Relaxed structures: Pnma GaO2H(100) on I4/mmm K2HgO2(101)

4 cells of GaO2H(100) on 2 of K2HgO2(101), with [02-1] along [1-1-1]; the film is strained by +4.3% and +0.9% in the plane and −1.6% along its normal. The learned potential PET-MAD placed the film on the substrate, for up to three pairs of terminations. DFT then relaxed up to 6 Å on each side of the interface, with the rest of the substrate held and the rest of the film rigid, and the same atoms of each slab alone.

The interface (32 Ga, 32 H, 10 Hg, 20 K and 84 O atoms), relaxed in r2SCAN+rVV10:
178
Lattice="1.928 7.2549 0 -7.7119 0 0 0 0 50.4" pbc="T T F"
K -5.792 7.173 6.566
K -1.936 7.173 6.566
O -3.85 2.264 7.374
O 0.006 2.264 7.374
Hg -3.854 4.185 7.668
Hg 0.002 4.185 7.668
O -3.865 6.142 8.041
O -0.009 6.142 8.041
K -5.782 1.392 8.99
K -1.926 1.392 8.99
K -5.785 5.914 10.168
K -1.929 5.914 10.168
O -3.858 1.162 10.941
O -0.002 1.162 10.941
Hg -3.856 3.074 11.428
Hg 0 3.074 11.428
O -3.856 4.989 11.955
O 0 4.989 11.955
K -5.784 0.27 12.654
K -1.928 0.27 12.654
K -5.784 4.854 13.918
K -1.928 4.854 13.918
O -3.856 0.135 14.617
O 0 0.135 14.617
Hg -3.856 2.049 15.145
Hg 0 2.049 15.145
O -3.856 3.964 15.673
O 0 3.964 15.673
K -3.856 6.5 16.372
K 0 6.5 16.372
K -5.784 3.829 17.635
K -1.928 3.829 17.635
O -5.784 6.365 18.334
O -1.928 6.365 18.334
Hg 0.003 1.012 18.849
Hg -3.846 1.004 18.864
O -3.834 2.897 19.394
O 0.007 2.913 19.358
K -3.881 5.439 20.1
K 0.008 5.455 20.065
K -5.782 2.761 21.34
K -1.87 2.792 21.357
O -5.825 5.282 22.041
O -1.962 5.342 22.081
Hg 1.897 7.203 22.527
Hg -1.901 7.219 22.583
O 0.068 1.838 23.028
O -3.791 1.929 22.957
K -0.001 4.3 23.638
K -3.957 4.67 23.932
H -3.829 2.062 23.967
H -6.885 1.229 24.705
O -6.39 0.663 25.347
O -3.958 2.574 25.439
O 0.66 6.35 25.539
O -1.749 4.673 25.611
H 0.082 7.119 25.735
H -2.294 5.417 25.96
Ga -4.744 1.195 26.476
Ga -2.426 2.934 26.542
Ga -5.269 6.638 26.565
Ga 0.015 4.816 26.68
O -0.484 2.989 26.94
O -2.808 1.071 27.008
O -5.763 4.818 26.961
O -3.308 6.588 26.965
O -0.207 0.277 28.045
O -5.54 2.079 27.974
O -3.125 3.885 28.042
O -0.714 5.698 28.139
Ga -2.112 0.257 28.534
Ga 0.288 2.083 28.454
Ga -5.007 3.87 28.451
Ga -2.623 5.704 28.522
H -4.638 0.991 29.089
H -2.217 2.8 29.088
H 0.19 4.61 29.12
H -5.1 6.436 29.091
O -4.054 0.252 29.381
O -1.612 2.069 29.368
O 0.795 3.861 29.351
O -4.518 5.683 29.36
O -7.062 1.575 30.443
O -4.652 3.389 30.443
O -2.242 5.202 30.443
O 0.168 7.016 30.443
H -6.484 0.821 30.744
H -4.074 2.635 30.744
H -1.664 4.449 30.744
H 0.746 6.263 30.744
Ga -1.271 1.575 31.298
Ga -6.573 3.388 31.298
Ga -4.163 5.202 31.298
Ga -1.753 7.016 31.298
O -3.172 1.573 31.759
O -0.762 3.386 31.759
O -6.064 5.2 31.759
O -3.654 7.014 31.759
O -0.513 0.668 32.839
O -5.816 2.482 32.839
O -3.405 4.295 32.839
O -0.996 6.109 32.839
Ga -6.326 0.671 33.303
Ga -3.916 2.485 33.303
Ga -1.506 4.299 33.303
Ga 0.904 6.112 33.303
H -1.412 1.737 33.855
H -6.714 3.551 33.855
H -4.304 5.364 33.855
H -1.894 7.178 33.855
O -4.401 0.674 34.158
O -1.991 2.488 34.158
O 0.419 4.302 34.158
O -4.883 6.116 34.158
O -6.692 1.164 35.241
O -4.282 2.977 35.241
O -1.872 4.791 35.241
O 0.538 6.605 35.241
H -1.972 0.101 35.542
H 0.438 1.915 35.542
H -4.864 3.729 35.542
H -2.454 5.543 35.542
Ga -4.766 1.165 36.097
Ga -2.357 2.979 36.097
Ga 0.053 4.793 36.097
Ga -5.248 6.606 36.097
O -2.866 1.168 36.57
O -0.456 2.982 36.57
O -5.758 4.795 36.57
O -3.348 6.609 36.57
O -0.208 0.261 37.641
O -5.51 2.075 37.641
O -3.1 3.888 37.641
O -0.69 5.702 37.641
Ga -2.11 0.26 38.109
Ga 0.3 2.074 38.109
Ga -5.002 3.888 38.109
Ga -2.592 5.701 38.109
H -4.613 1.015 38.667
H -2.203 2.829 38.667
H 0.207 4.643 38.667
H -5.095 6.457 38.667
O -4.034 0.261 38.965
O -1.624 2.074 38.965
O 0.786 3.888 38.965
O -4.516 5.702 38.965
O -7.064 1.595 40.052
O -4.654 3.409 40.052
O -2.244 5.222 40.052
O 0.165 7.036 40.052
H -6.469 0.851 40.325
H -4.059 2.665 40.325
H -1.649 4.479 40.325
H 0.761 6.293 40.325
Ga -1.271 1.592 40.913
Ga -6.573 3.406 40.913
Ga -4.163 5.219 40.913
Ga -1.753 7.033 40.913
O -3.173 1.593 41.333
O -0.763 3.407 41.333
O -6.065 5.22 41.333
O -3.655 7.034 41.333
O -0.561 0.725 42.473
O -5.863 2.539 42.473
O -3.453 4.352 42.473
O -1.043 6.166 42.473
Ga -6.318 0.681 42.832
Ga -3.908 2.495 42.832
Ga -1.498 4.309 42.832
Ga 0.912 6.122 42.832
H -4.011 0.184 43.734
H -1.601 1.997 43.734
H 0.809 3.811 43.734
H -4.493 5.625 43.734
O -4.605 0.949 43.832
O -2.195 2.763 43.832
O 0.215 4.576 43.832
O -5.087 6.39 43.832

The strained slab of Pnma GaO2H(100) alone (32 Ga, 32 H and 64 O atoms), relaxed in r2SCAN+rVV10:
128
Lattice="1.928 7.2549 0 -7.7119 0 0 0 0 32" pbc="T T F"
O -6.498 0.902 6.878
H -7.095 1.667 6.948
O -4.085 2.713 6.873
H -4.682 3.478 6.945
O -1.679 4.531 6.878
H -2.276 5.296 6.948
O 0.732 6.342 6.878
H 0.135 7.107 6.948
Ga -4.785 1.172 7.867
Ga -2.376 2.985 7.868
Ga 0.035 4.798 7.869
Ga -5.267 6.612 7.869
O -2.83 1.127 8.239
O -0.42 2.94 8.238
O -5.721 4.755 8.24
O -3.312 6.57 8.242
O -0.211 0.257 9.37
O -5.516 2.067 9.37
O -3.104 3.884 9.37
O -0.696 5.698 9.368
Ga -2.111 0.255 9.79
Ga 0.297 2.07 9.791
Ga -5.004 3.881 9.79
Ga -2.594 5.696 9.791
H -4.623 0.993 10.389
H -2.216 2.804 10.39
H 0.196 4.621 10.389
H -5.107 6.434 10.388
O -4.028 0.248 10.656
O -1.62 2.06 10.658
O 0.792 3.878 10.658
O -4.512 5.69 10.656
O -7.063 1.582 11.741
O -4.653 3.395 11.741
O -2.243 5.209 11.741
O 0.167 7.023 11.741
H -6.485 0.828 12.043
H -4.075 2.642 12.043
H -1.665 4.456 12.043
H 0.745 6.269 12.043
Ga -1.272 1.581 12.596
Ga -6.574 3.395 12.596
Ga -4.164 5.209 12.596
Ga -1.754 7.023 12.596
O -3.173 1.579 13.057
O -0.763 3.393 13.057
O -6.065 5.207 13.057
O -3.655 7.021 13.057
O -0.514 0.675 14.137
O -5.816 2.488 14.137
O -3.406 4.302 14.137
O -0.996 6.116 14.137
Ga -6.327 0.678 14.601
Ga -3.917 2.492 14.601
Ga -1.507 4.305 14.601
Ga 0.903 6.119 14.601
H -1.413 1.744 15.153
H -6.715 3.558 15.153
H -4.305 5.371 15.153
H -1.895 7.185 15.153
O -4.402 0.681 15.457
O -1.992 2.495 15.457
O 0.418 4.309 15.457
O -4.884 6.122 15.457
O -6.693 1.17 16.54
O -4.283 2.984 16.54
O -1.873 4.798 16.54
O 0.537 6.612 16.54
H -1.973 0.108 16.84
H 0.437 1.922 16.84
H -4.864 3.736 16.84
H -2.455 5.549 16.84
Ga -4.768 1.172 17.395
Ga -2.357 2.985 17.395
Ga 0.052 4.799 17.395
Ga -5.25 6.613 17.395
O -2.867 1.175 17.868
O -0.457 2.988 17.868
O -5.759 4.802 17.868
O -3.349 6.616 17.868
O -0.209 0.268 18.939
O -5.511 2.081 18.939
O -3.101 3.895 18.939
O -0.691 5.709 18.939
Ga -2.111 0.267 19.407
Ga 0.299 2.08 19.407
Ga -5.003 3.894 19.407
Ga -2.593 5.708 19.407
H -4.614 1.022 19.965
H -2.204 2.836 19.965
H 0.206 4.65 19.965
H -5.096 6.463 19.965
O -4.035 0.267 20.263
O -1.625 2.081 20.263
O 0.785 3.895 20.263
O -4.517 5.708 20.263
O -7.065 1.602 21.35
O -4.655 3.415 21.35
O -2.245 5.229 21.35
O 0.165 7.043 21.35
H -6.47 0.858 21.623
H -4.06 2.672 21.623
H -1.65 4.486 21.623
H 0.76 6.299 21.623
Ga -1.272 1.599 22.211
Ga -6.574 3.412 22.211
Ga -4.164 5.226 22.211
Ga -1.754 7.04 22.211
O -3.174 1.599 22.631
O -0.764 3.413 22.631
O -6.066 5.227 22.631
O -3.656 7.041 22.631
O -0.562 0.732 23.771
O -5.864 2.545 23.771
O -3.454 4.359 23.771
O -1.044 6.173 23.771
Ga -6.319 0.688 24.13
Ga -3.909 2.502 24.13
Ga -1.499 4.315 24.13
Ga 0.911 6.129 24.13
H -4.012 0.19 25.032
H -1.602 2.004 25.032
H 0.808 3.818 25.032
H -4.494 5.631 25.032
O -4.606 0.956 25.13
O -2.196 2.769 25.13
O 0.214 4.583 25.13
O -5.088 6.397 25.13
